Relaxed point defects in Mg3Si2Al6C8 (P21/c)

Each is one defect in a periodic cell, named by the atoms that it adds and removes. Nearby atoms may have rearranged, and its site needn't be the most stable one. Unless it was free, the lattice is the bulk crystal's, which may come from another functional.

One interstitial Al atom (Al49C64Mg24Si16, charge +2, atomic moments summing to 0.4 μB), loosely relaxed in r2SCAN:
153
Lattice="0.0022 6.6266 -5.7066 0.0022 -6.6266 -5.7066 -22.3022 0 -0.0303" pbc="T T T"
Mg 0.006 0.591 -10.169
Mg -14.035 0.801 -9.989
Mg -8.281 0.873 -10.007
C -18.069 -0.905 -9.058
Al -20.071 -0.835 -9.11
C -12.496 -0.818 -9.059
Al -10.295 -0.812 -9.063
C -1.536 -0.831 -9.129
C -18.146 2.392 -9.061
C -12.508 2.487 -9.05
C -6.739 2.472 -9.127
Si -16.162 -0.941 -9.036
Al -4.348 -0.752 -9.04
C -6.646 -0.69 -9.004
Si -19.977 2.284 -9.032
Al -16.137 2.491 -9.048
Al -10.287 2.494 -9.048
Al -3.943 2.568 -9.039
C -1.767 2.6 -8.958
C -20.651 -2.609 -8.161
C -15.652 0.695 -8.156
Al -18.339 -2.551 -8.105
Al -12.023 -2.474 -8.11
C -9.795 -2.463 -8.109
Al -6.142 -2.468 -8.122
C -4.067 -2.39 -8.079
Si -2.168 -2.346 -8.118
Al -17.881 0.747 -8.105
C -20.721 0.84 -8.053
Al -12.02 0.835 -8.098
C -9.805 0.838 -8.102
Al -2.203 0.845 -8.063
Si -6.137 0.946 -8.149
C -4.234 0.914 -8.106
C -15.565 -2.459 -8.039
Mg -22.253 -0.73 -7.486
Mg -22.282 -4.163 -7.184
Mg -14.031 -0.852 -7.165
Mg -8.282 -0.794 -7.197
Mg -14.026 -4.112 -7.134
Mg -8.272 -4.108 -7.134
Mg -14.022 2.493 -7.131
Mg -8.273 2.519 -7.139
Mg -22.294 2.4 -6.894
C -6.716 -5.653 -6.254
C -1.557 -2.227 -6.279
C -6.645 0.982 -6.26
C -1.56 4.284 -6.272
Si -20.094 -5.86 -6.199
Al -16.136 -5.854 -6.225
C -18.205 -5.849 -6.223
C -12.521 -5.792 -6.201
Al -10.282 -5.787 -6.202
C -1.642 -5.804 -6.153
Al -3.97 -5.726 -6.177
Al -20.153 -2.604 -6.152
C -18.101 -2.53 -6.205
Si -16.188 -2.486 -6.214
C -12.487 -2.477 -6.2
Al -10.293 -2.466 -6.205
Al -4.386 -2.411 -6.182
Al -16.142 0.747 -6.174
Si -20.1 0.846 -6.219
C -18.215 0.796 -6.211
C -12.512 0.835 -6.196
Al -10.274 0.838 -6.195
Al -4.388 0.926 -6.208
Al -20.093 4.072 -6.154
C -18.068 4.097 -6.215
Si -16.169 4.118 -6.235
C -12.494 4.145 -6.201
Al -10.288 4.159 -6.206
Al -4.336 4.217 -6.196
C -6.64 -2.509 -6.145
C -1.558 0.843 -6.131
C -6.648 4.139 -6.143
Al -17.959 -4.197 -5.271
C -15.651 -4.1 -5.321
C -9.82 -4.126 -5.252
Al -2.152 -3.984 -5.263
Al -18.227 -0.871 -5.264
Al -12.027 -0.817 -5.253
C -9.775 -0.816 -5.253
C -20.669 -0.75 -5.345
C -4.164 -0.733 -5.25
Si -2.348 -0.655 -5.309
Al -17.951 2.446 -5.26
C -15.651 2.523 -5.307
C -9.804 2.501 -5.252
Al -2.229 2.588 -5.29
C -20.736 5.807 -5.33
Al -18.012 5.754 -5.266
Al -12.03 5.807 -5.26
C -9.793 5.814 -5.256
Si -2.19 5.808 -5.253
Al -6.136 5.919 -5.272
C -20.684 -4.352 -5.157
Al -12.018 -4.139 -5.248
Si -6.111 -4.132 -5.241
C -4.203 -4.067 -5.239
C -15.615 -0.95 -5.192
Al -6.214 -0.746 -5.242
C -20.746 2.376 -5.182
Al -12.015 2.487 -5.247
Si -6.142 2.555 -5.211
C -4.232 2.563 -5.229
C -15.65 5.685 -5.199
C -4.078 5.857 -5.233
Al -0.169 -1.448 -4.949
Mg -14.034 -2.488 -4.316
Mg -8.29 -2.51 -4.315
Mg -14.046 0.803 -4.269
Mg -14.033 4.118 -4.318
Mg -22.281 4.158 -4.311
Mg -8.28 4.18 -4.316
Mg -8.284 0.885 -4.247
Mg -0.063 1.11 -4.178
Mg -22.134 -3.425 -3.729
C -1.549 -0.803 -3.492
C -18.106 -0.907 -3.358
Si -16.195 -0.93 -3.353
Al -10.285 -0.817 -3.351
C -18.222 2.417 -3.359
C -6.73 2.479 -3.394
Al -20.159 -0.86 -3.343
C -12.49 -0.82 -3.349
C -6.64 -0.678 -3.269
Al -4.411 -0.736 -3.333
Si -20.114 2.389 -3.348
Al -16.169 2.491 -3.327
C -12.508 2.493 -3.345
Al -10.285 2.506 -3.344
Al -3.994 2.572 -3.322
C -1.64 2.642 -3.289
C -15.663 0.701 -2.477
C -20.564 -2.686 -2.419
Al -18.333 -2.56 -2.408
Al -12.025 -2.48 -2.402
C -9.796 -2.473 -2.402
Al -6.144 -2.482 -2.413
C -4.085 -2.376 -2.395
Si -2.186 -2.365 -2.398
Al -17.978 0.76 -2.422
Al -12.019 0.839 -2.396
C -9.814 0.844 -2.399
C -4.21 0.916 -2.38
Al -2.178 0.852 -2.413
Si -6.119 0.956 -2.37
C -15.562 -2.453 -2.346
C -20.761 0.848 -2.336
Mg -14.035 -0.851 -1.489
Mg -8.259 -0.78 -1.462
Mg -22.281 -0.821 -1.427

One interstitial Si atom (Al48C64Mg24Si17, charge +4), loosely relaxed in r2SCAN:
153
Lattice="0.0022 6.6266 -5.7066 0.0022 -6.6266 -5.7066 -22.3022 0 -0.0303" pbc="T T T"
Mg -22.286 0.751 -10.127
Mg -14.032 0.817 -10
Mg -8.3 0.828 -9.991
Si -16.169 -0.871 -9.087
C -1.513 -0.897 -9.107
Al -20.026 -0.787 -9.149
C -18.06 -0.841 -9.102
C -12.501 -0.825 -9.057
Al -10.309 -0.827 -9.058
Si -20.07 2.388 -9.075
C -18.205 2.449 -9.091
C -6.707 2.408 -9.088
Al -16.159 2.527 -9.067
Al -4.327 -0.819 -9.001
C -6.62 -0.746 -8.971
C -12.512 2.483 -9.046
Al -10.301 2.475 -9.038
Al -3.966 2.497 -8.995
C -1.638 2.523 -8.92
C -20.67 -2.536 -8.198
C -15.66 0.748 -8.19
Al -18.196 -2.483 -8.129
Al -12.035 -2.482 -8.105
C -9.793 -2.476 -8.101
Al -6.157 -2.521 -8.103
C -15.611 -2.416 -8.07
Si -2.142 -2.405 -8.091
Al -17.944 0.807 -8.128
Al -12.031 0.828 -8.092
C -9.805 0.821 -8.093
C -20.73 0.879 -8.084
Si -6.129 0.88 -8.122
C -4.031 -2.453 -8.02
Al -2.156 0.75 -8.03
C -4.181 0.841 -8.046
Mg -22.126 -0.863 -7.706
Mg -14.033 -0.837 -7.196
Mg -8.319 -0.815 -7.201
Mg -22.254 -4.139 -7.124
Mg -14.022 -4.129 -7.144
Mg -8.287 -4.14 -7.107
Mg -22.239 2.484 -7.114
Mg -14.017 2.525 -7.149
Mg -8.292 2.475 -7.114
C -18.082 4.141 -6.251
Si -20.107 -5.771 -6.231
C -18.223 -5.779 -6.247
Al -16.149 -5.825 -6.231
C -12.516 -5.796 -6.199
Al -10.292 -5.798 -6.195
Al -3.996 -5.806 -6.154
C -6.688 -5.719 -6.222
Al -20.115 -2.517 -6.206
C -18.11 -2.472 -6.219
Si -16.173 -2.477 -6.243
C -12.506 -2.482 -6.197
Al -10.297 -2.477 -6.198
Al -4.479 -2.507 -6.151
C -18.251 0.819 -6.222
Al -16.119 0.83 -6.234
C -12.522 0.828 -6.191
Al -10.285 0.823 -6.186
Al -4.471 0.843 -6.164
Si -20.127 0.878 -6.235
C -6.63 0.922 -6.23
Al -20.094 4.121 -6.213
C -12.492 4.14 -6.202
Al -10.295 4.145 -6.202
Al -4.301 4.142 -6.161
Si -16.18 4.172 -6.245
C -1.524 4.212 -6.245
C -1.619 -5.877 -6.13
C -6.636 -2.592 -6.118
C -1.472 -2.273 -6.146
C -6.62 4.069 -6.103
C -1.46 0.619 -6.011
C -20.852 -0.737 -5.356
C -20.697 5.878 -5.354
Al -17.96 -4.141 -5.288
C -15.662 -4.064 -5.336
Al -17.921 -0.819 -5.276
Al -12.04 -0.826 -5.251
Si -0.366 -0.823 -5.255
Al -17.972 2.487 -5.291
C -15.66 2.569 -5.337
Al -18.119 5.806 -5.313
Al -12.032 5.801 -5.257
C -20.757 -4.232 -5.21
Si -6.117 -4.213 -5.2
Al -12.023 -4.142 -5.244
C -9.818 -4.139 -5.242
C -4.182 -4.142 -5.2
Al -2.16 -4.101 -5.213
C -15.696 -0.899 -5.216
C -9.762 -0.829 -5.248
Al -6.286 -0.822 -5.201
C -4.258 -0.827 -5.202
Si -2.517 -0.835 -5.21
C -20.738 2.435 -5.214
Al -12.023 2.483 -5.245
C -9.803 2.487 -5.243
Si -6.13 2.5 -5.176
C -4.182 2.473 -5.205
Al -2.175 2.503 -5.236
C -15.628 5.725 -5.227
C -9.787 5.8 -5.25
Al -6.122 5.847 -5.239
C -4.057 5.783 -5.195
Si -2.172 5.754 -5.225
Mg -22.249 4.191 -4.404
Mg -8.323 -2.564 -4.287
Mg -14.037 -2.487 -4.312
Mg -14.032 0.822 -4.27
Mg -14.034 4.142 -4.336
Mg -8.303 4.146 -4.31
Mg -8.312 0.873 -4.227
Mg -22.218 -2.972 -4.01
Mg -22.26 1.311 -4.03
C -1.473 -0.909 -3.533
Al -20.144 -0.79 -3.38
C -18.124 -0.842 -3.38
C -6.701 2.421 -3.367
Si -20.072 2.493 -3.363
C -18.209 2.483 -3.383
Al -16.159 2.52 -3.367
Si -16.187 -0.88 -3.331
C -12.5 -0.825 -3.349
Al -10.285 -0.831 -3.349
Al -4.492 -0.809 -3.274
C -12.516 2.487 -3.342
Al -10.296 2.496 -3.334
Al -3.989 2.511 -3.288
C -6.64 -0.744 -3.217
C -1.62 2.589 -3.238
C -20.654 -2.593 -2.479
C -15.667 0.745 -2.486
Al -6.157 -2.553 -2.36
Al -18.301 -2.505 -2.447
Al -12.025 -2.482 -2.403
C -9.79 -2.489 -2.397
Si -2.152 -2.468 -2.356
C -15.588 -2.413 -2.364
C -4.042 -2.438 -2.367
Al -17.985 0.824 -2.442
Al -12.019 0.83 -2.395
C -9.812 0.831 -2.393
C -4.188 0.842 -2.361
Al -2.161 0.791 -2.38
C -20.755 0.926 -2.368
Si -6.119 0.904 -2.338
Mg -14.028 -0.833 -1.47
Mg -22.243 -0.811 -1.384
Mg -8.277 -0.803 -1.448

One interstitial Si atom (Al48C64Mg24Si17, charge +3, atomic moments summing to 0.5 μB), loosely relaxed in r2SCAN:
153
Lattice="0.0022 6.6266 -5.7066 0.0022 -6.6266 -5.7066 -22.3022 0 -0.0303" pbc="T T T"
Mg -22.295 0.603 -10.181
Mg -14.037 0.802 -9.99
Mg -8.286 0.872 -10.006
C -18.076 -0.909 -9.055
Al -20.075 -0.835 -9.111
C -12.498 -0.818 -9.058
Al -10.297 -0.81 -9.063
C -1.524 -0.83 -9.127
C -18.157 2.388 -9.052
C -6.729 2.472 -9.13
Si -16.172 -0.945 -9.033
Al -4.34 -0.754 -9.037
C -6.636 -0.694 -9.002
Si -19.988 2.283 -9.024
Al -16.146 2.487 -9.044
C -12.509 2.49 -9.049
Al -10.289 2.494 -9.047
Al -3.959 2.567 -9.045
C -1.75 2.593 -8.969
C -20.655 -2.607 -8.155
C -15.66 0.693 -8.159
Si -6.135 0.945 -8.153
Al -18.36 -2.55 -8.1
Al -12.023 -2.475 -8.109
C -9.796 -2.462 -8.107
Al -6.141 -2.466 -8.119
C -4.035 -2.388 -8.061
Si -2.144 -2.343 -8.128
Al -17.905 0.739 -8.094
Al -12.022 0.836 -8.097
C -9.804 0.839 -8.101
Al -2.206 0.846 -8.07
C -4.23 0.915 -8.108
C -15.564 -2.466 -8.042
C -20.727 0.836 -8.047
Mg -22.244 -0.719 -7.473
Mg -22.252 -4.189 -7.197
Mg -14.025 -0.855 -7.186
Mg -8.291 -0.792 -7.201
Mg -14.017 -4.125 -7.14
Mg -8.276 -4.109 -7.133
Mg -14.005 2.512 -7.136
Mg -8.277 2.517 -7.136
Mg -22.295 2.411 -6.919
C -6.697 -5.654 -6.259
C -6.639 0.987 -6.263
C -1.55 4.286 -6.281
Si -20.098 -5.859 -6.196
C -18.213 -5.85 -6.215
Al -16.141 -5.857 -6.221
C -12.518 -5.791 -6.201
Al -10.284 -5.785 -6.201
C -1.626 -5.812 -6.161
Al -3.983 -5.734 -6.186
C -18.113 -2.532 -6.198
Si -16.181 -2.525 -6.233
C -12.498 -2.474 -6.199
Al -10.294 -2.464 -6.203
Al -4.411 -2.41 -6.174
C -1.516 -2.209 -6.23
Si -20.122 0.826 -6.208
C -18.246 0.764 -6.192
Al -16.114 0.78 -6.196
C -12.52 0.836 -6.196
Al -10.274 0.838 -6.194
Al -4.404 0.935 -6.21
Al -20.096 4.075 -6.156
C -18.076 4.089 -6.213
Si -16.176 4.113 -6.228
C -12.493 4.146 -6.202
Al -10.288 4.161 -6.206
Al -4.339 4.22 -6.199
Al -20.145 -2.583 -6.141
C -6.63 -2.509 -6.144
C -1.569 0.86 -6.14
C -6.64 4.14 -6.144
Al -17.975 -4.2 -5.262
C -15.652 -4.107 -5.317
C -9.818 -4.125 -5.252
Al -2.16 -4.01 -5.261
Al -17.932 -0.881 -5.251
C -20.853 -0.765 -5.339
Al -12.032 -0.815 -5.253
C -9.771 -0.814 -5.254
C -4.168 -0.728 -5.252
Si -2.37 -0.618 -5.325
Al -17.977 2.433 -5.259
C -15.656 2.523 -5.304
C -9.803 2.502 -5.251
Al -2.228 2.599 -5.29
Al -18.012 5.749 -5.263
C -20.741 5.81 -5.327
Al -12.029 5.807 -5.258
C -9.79 5.815 -5.255
Si -2.185 5.808 -5.257
Al -6.133 5.918 -5.269
C -20.7 -4.336 -5.157
Al -12.019 -4.137 -5.247
Si -6.109 -4.136 -5.243
C -4.194 -4.069 -5.247
C -15.695 -0.95 -5.192
Al -6.226 -0.74 -5.245
C -20.748 2.373 -5.185
Al -12.013 2.489 -5.247
Si -6.139 2.56 -5.21
C -4.227 2.569 -5.227
C -15.663 5.68 -5.196
C -4.07 5.855 -5.232
Si -0.241 -1.432 -4.963
Mg -14.036 -2.495 -4.311
Mg -8.296 -2.515 -4.316
Mg -14.036 0.823 -4.256
Mg -14.034 4.119 -4.315
Mg -22.273 4.158 -4.311
Mg -8.286 4.183 -4.316
Mg -8.288 0.891 -4.247
Mg -0.052 1.1 -4.207
Mg -22.133 -3.386 -3.757
C -1.498 -0.826 -3.545
Al -20.149 -0.862 -3.368
C -18.115 -0.907 -3.352
C -12.499 -0.818 -3.352
Al -10.281 -0.816 -3.355
C -18.229 2.419 -3.355
C -6.713 2.481 -3.391
Si -16.188 -0.93 -3.307
C -6.632 -0.679 -3.269
Al -4.439 -0.742 -3.337
Si -20.117 2.389 -3.35
Al -16.181 2.487 -3.327
C -12.508 2.493 -3.344
Al -10.287 2.507 -3.343
Al -3.995 2.575 -3.318
C -1.621 2.644 -3.288
C -15.66 0.701 -2.469
C -20.577 -2.677 -2.43
Al -18.342 -2.562 -2.406
Al -12.02 -2.475 -2.405
C -9.794 -2.471 -2.403
Al -6.149 -2.485 -2.412
C -4.072 -2.374 -2.401
Si -2.183 -2.391 -2.397
Al -18.008 0.762 -2.415
Al -12.014 0.837 -2.396
C -9.812 0.845 -2.4
C -4.186 0.906 -2.392
Al -2.158 0.86 -2.417
Si -6.111 0.956 -2.374
C -15.562 -2.457 -2.337
C -20.755 0.841 -2.345
Mg -14.024 -0.85 -1.477
Mg -8.262 -0.779 -1.462
Mg -22.256 -0.826 -1.405

C in place of one Mg atom (Al48C65Mg23Si16, charge +2), loosely relaxed in r2SCAN:
152
Lattice="0.0022 6.6266 -5.7066 0.0022 -6.6266 -5.7066 -22.3022 0 -0.0303" pbc="T T T"
Mg -0.017 0.79 -10.088
Mg -8.204 0.983 -10.033
Si -16.246 -1.052 -9.215
Al -20.211 -0.89 -9.16
Si -20.154 2.429 -9.168
Al -16.146 2.454 -9.181
C -18.097 -0.883 -9.125
C -1.509 -0.898 -9.097
C -18.195 2.392 -9.139
C -6.688 2.442 -9.084
Al -4.267 -0.8 -9.013
Al -9.984 -0.738 -9.02
C -6.639 -0.725 -8.965
C -12.979 -0.636 -9.004
Al -3.94 2.513 -9.012
C -12.426 2.644 -8.973
Al -10.282 2.614 -9.042
C -1.613 2.573 -8.972
C -14.094 0.079 -8.797
C -15.287 0.586 -8.387
C -20.671 -2.624 -8.236
Al -18.378 -2.553 -8.181
Al -18.45 0.757 -8.188
C -15.631 -2.483 -8.112
Al -6.084 -2.508 -8.09
Al -12.038 -2.439 -8.069
C -9.916 -2.394 -8.084
C -4.041 -2.449 -8.067
Si -2.139 -2.424 -8.077
C -20.644 0.846 -8.119
Al -2.126 0.787 -8.108
C -9.879 0.916 -8.085
Si -6.087 0.902 -8.071
C -4.182 0.86 -8.068
Al -12.005 0.987 -8.056
Mg -0.015 -4.155 -7.196
Mg -0.013 2.5 -7.201
Mg -14.099 -4.16 -7.114
Mg -8.215 -4.146 -7.085
Mg -0.005 -0.84 -7.114
Mg -14 2.632 -7.133
Mg -8.232 2.566 -7.106
Mg -8.141 -0.791 -7.028
Mg -14.073 -1.016 -6.835
Si -20.142 -5.791 -6.274
C -18.251 -5.827 -6.278
C -18.158 -2.509 -6.28
Si -16.275 -2.493 -6.286
C -18.21 0.786 -6.291
Al -20.172 4.06 -6.268
C -18.149 4.086 -6.297
Si -16.262 4.108 -6.31
Al -16.153 -5.895 -6.187
Al -3.922 -5.796 -6.159
C -12.459 -5.72 -6.235
Al -10.31 -5.704 -6.188
C -6.695 -5.696 -6.23
Al -20.18 -2.579 -6.25
Al -4.259 -2.477 -6.163
C -12.494 -2.43 -6.161
C -1.522 -2.405 -6.242
Al -16.226 0.737 -6.184
Si -20.169 0.836 -6.231
Al -3.923 0.826 -6.168
C -12.5 0.87 -6.164
Al -10.252 0.877 -6.162
C -6.703 0.927 -6.232
Al -4.286 4.145 -6.157
C -1.516 4.221 -6.242
C -1.629 -5.876 -6.124
Al -10.303 -2.455 -6.149
C -6.616 -2.533 -6.117
C -1.611 0.747 -6.131
C -6.607 4.083 -6.113
C -12.501 4.227 -6.128
Al -10.282 4.229 -6.143
C -15.738 -4.068 -5.415
C -20.666 -0.779 -5.365
C -15.675 2.502 -5.404
C -20.687 5.834 -5.393
Al -18.301 5.758 -5.352
C -20.782 -4.26 -5.256
Al -17.984 -4.18 -5.348
C -15.616 -0.958 -5.263
Al -18.388 -0.872 -5.324
C -20.753 2.363 -5.253
Al -18.084 2.447 -5.328
Al -2.128 2.536 -5.256
C -15.698 5.588 -5.307
Si -6.064 -4.157 -5.216
Al -12.128 -4.14 -5.18
C -9.754 -4.079 -5.224
C -4.174 -4.14 -5.213
Al -2.126 -4.086 -5.242
Si -2.141 -0.876 -5.221
Al -11.981 -0.77 -5.199
C -9.778 -0.784 -5.229
Al -6.068 -0.754 -5.224
C -4.038 -0.83 -5.208
Si -6.065 2.448 -5.219
Al -12.003 2.535 -5.228
C -4.174 2.476 -5.217
C -9.796 2.554 -5.235
Si -2.144 5.749 -5.223
C -4.046 5.793 -5.208
Al -12.104 5.94 -5.222
C -9.877 5.892 -5.203
Al -6.093 5.874 -5.234
Mg -14.145 4.057 -4.409
Mg -8.202 -2.452 -4.296
Mg -0.004 -2.513 -4.261
Mg -14.053 0.817 -4.275
Mg -0.021 0.784 -4.326
Mg -8.136 4.101 -4.332
Mg -0.016 4.084 -4.281
Mg -14.05 -2.502 -4.241
Mg -8.207 0.884 -4.249
C -18.117 -0.901 -3.424
Si -16.223 -0.938 -3.419
C -1.523 -0.9 -3.389
Al -20.169 -0.816 -3.376
Si -20.159 2.369 -3.406
C -18.256 2.403 -3.421
C -6.694 2.44 -3.379
Al -16.22 2.457 -3.393
Al -4.27 -0.798 -3.3
C -12.493 -0.738 -3.321
Al -10.23 -0.747 -3.317
C -6.603 -0.716 -3.259
Al -3.922 2.515 -3.311
C -12.54 2.577 -3.343
Al -10.254 2.557 -3.339
C -1.626 2.576 -3.274
C -20.672 -2.618 -2.54
Al -18.343 -2.565 -2.493
C -15.694 0.68 -2.511
Al -17.973 0.756 -2.458
C -15.598 -2.495 -2.417
Al -6.088 -2.502 -2.385
C -4.044 -2.451 -2.354
Si -2.144 -2.426 -2.365
Al -2.133 0.788 -2.396
C -20.79 0.861 -2.39
Al -12.006 0.914 -2.4
C -9.772 0.917 -2.383
Si -6.069 0.905 -2.36
C -4.177 0.868 -2.356
C -9.755 -2.382 -2.338
Al -11.984 -2.346 -2.34
Mg -8.21 -0.75 -1.464
Mg -14.08 -0.784 -1.446
Mg -0.005 -0.806 -1.416

C in place of one Mg atom (Al48C65Mg23Si16, charge -2), loosely relaxed in r2SCAN:
152
Lattice="0.0022 6.6266 -5.7066 0.0022 -6.6266 -5.7066 -22.3022 0 -0.0303" pbc="T T T"
Mg -14.05 0.751 -9.972
Mg -8.24 0.842 -9.975
C -18.096 -0.904 -9.085
Si -16.207 -0.939 -9.067
C -1.6 -0.903 -9.062
Al -20.23 -0.757 -9.11
C -18.2 2.381 -9.066
C -6.819 2.443 -9.076
Al -3.815 2.564 -9.088
C -12.505 -0.852 -9.044
Al -10.286 -0.85 -9.042
Al -4.292 -0.782 -9.002
C -6.654 -0.715 -8.963
Al -16.18 2.455 -9.032
C -12.536 2.457 -9.036
Al -10.281 2.464 -9.034
Si -20.103 2.283 -8.94
C -1.689 2.655 -8.885
C -20.644 -2.58 -8.27
C -15.652 0.676 -8.16
Al -18.434 -2.539 -8.147
Al -12.024 -2.513 -8.097
C -9.832 -2.504 -8.095
C -4.115 -2.447 -8.057
Si -2.213 -2.403 -8.111
Al -18.014 0.73 -8.103
Al -12.026 0.803 -8.084
C -9.847 0.804 -8.086
Al -2.125 0.826 -8.135
Si -6.106 0.931 -8.097
C -4.206 0.912 -8.095
C -15.596 -2.465 -8.036
Al -6.107 -2.49 -7.999
C -20.709 0.822 -7.944
Mg -0.004 -4.098 -7.48
Mg -14.056 -0.889 -7.161
Mg -0.106 -0.725 -7.172
Mg -0.054 2.463 -7.201
Mg -14.056 -4.146 -7.118
Mg -8.259 -4.119 -7.11
Mg -8.223 -0.835 -7.133
Mg -14.055 2.454 -7.13
Mg -8.239 2.476 -7.141
Si -20.043 -5.903 -6.272
Al -20.308 -2.502 -6.278
C -1.744 -2.333 -6.262
C -18.166 -5.889 -6.247
Al -16.163 -5.931 -6.195
C -1.709 -5.858 -6.151
C -12.542 -5.824 -6.189
Al -10.27 -5.816 -6.186
C -6.814 -5.697 -6.237
C -18.188 -2.567 -6.226
Si -16.237 -2.507 -6.221
C -12.511 -2.511 -6.188
Al -10.289 -2.499 -6.185
Al -16.182 0.7 -6.188
Si -20.125 0.825 -6.175
C -18.21 0.762 -6.194
C -12.54 0.806 -6.183
Al -10.275 0.807 -6.18
C -6.703 0.923 -6.235
Al -4.011 0.853 -6.187
Al -20.141 4.001 -6.219
C -18.072 4.067 -6.239
Si -16.186 4.127 -6.222
C -12.499 4.114 -6.188
Al -10.277 4.127 -6.187
Al -4.329 4.194 -6.153
C -1.54 4.281 -6.209
Al -3.825 -5.681 -6.106
C -6.856 -2.53 -6.118
Al -3.85 -2.526 -6.124
C -1.631 0.801 -6.117
C -6.64 4.097 -6.109
C -21.699 -3.824 -5.468
C -20.567 5.769 -5.386
Al -17.98 -4.233 -5.278
C -15.697 -4.126 -5.319
Al -18.379 -0.91 -5.269
C -20.672 -0.772 -5.281
Al -6.101 -0.834 -5.28
Al -17.952 2.423 -5.276
C -15.664 2.5 -5.313
Al -18.353 5.704 -5.28
Al -12.022 -4.173 -5.233
C -9.873 -4.161 -5.233
Si -6.159 -4.113 -5.233
C -4.346 -4.1 -5.202
Al -1.434 -4.111 -5.176
C -15.611 -0.991 -5.202
Al -12.036 -0.847 -5.237
C -9.837 -0.843 -5.232
C -4.088 -0.804 -5.207
Si -2.184 -0.803 -5.212
C -20.747 2.349 -5.2
Al -12.024 2.457 -5.237
C -9.825 2.468 -5.244
Si -6.108 2.464 -5.222
C -4.208 2.511 -5.223
Al -2.173 2.581 -5.24
C -15.566 5.649 -5.191
Al -12.027 5.777 -5.245
C -9.818 5.782 -5.238
C -4.076 5.847 -5.207
Si -2.157 5.82 -5.173
Al -6.102 5.92 -5.237
C -20.588 -4.54 -5.057
Mg -14.056 -2.528 -4.312
Mg -8.256 -2.501 -4.293
Mg -14.061 0.787 -4.27
Mg -8.207 0.817 -4.271
Mg -0.041 0.816 -4.349
Mg -14.038 4.113 -4.315
Mg -8.185 4.151 -4.278
Mg -0.023 4.215 -4.307
Mg -22.281 -2.299 -4.026
Si -16.197 -0.952 -3.37
C -18.096 -0.915 -3.369
C -1.551 -0.84 -3.375
Si -20.12 2.388 -3.405
C -18.224 2.412 -3.374
C -6.707 2.441 -3.373
Al -20.135 -0.82 -3.307
C -12.514 -0.849 -3.331
Al -10.293 -0.84 -3.331
Al -4.373 -0.771 -3.301
C -6.644 -0.729 -3.265
Al -16.183 2.499 -3.336
C -12.538 2.462 -3.337
Al -10.267 2.47 -3.342
Al -4.082 2.526 -3.307
C -1.644 2.6 -3.282
C -20.615 -2.658 -2.476
C -15.675 0.687 -2.48
Al -18.34 -2.572 -2.434
Al -12.031 -2.512 -2.388
C -9.826 -2.498 -2.387
Al -6.118 -2.533 -2.395
C -4.089 -2.418 -2.351
Al -17.923 0.757 -2.441
Al -12.028 0.815 -2.383
C -9.844 0.816 -2.387
Al -2.196 0.823 -2.403
C -15.576 -2.47 -2.347
Si -2.192 -2.365 -2.321
C -20.736 0.876 -2.345
Si -6.122 0.902 -2.326
C -4.23 0.882 -2.328
Mg -14.038 -0.881 -1.464
Mg -8.215 -0.802 -1.431
Mg -0.05 -0.657 -1.21
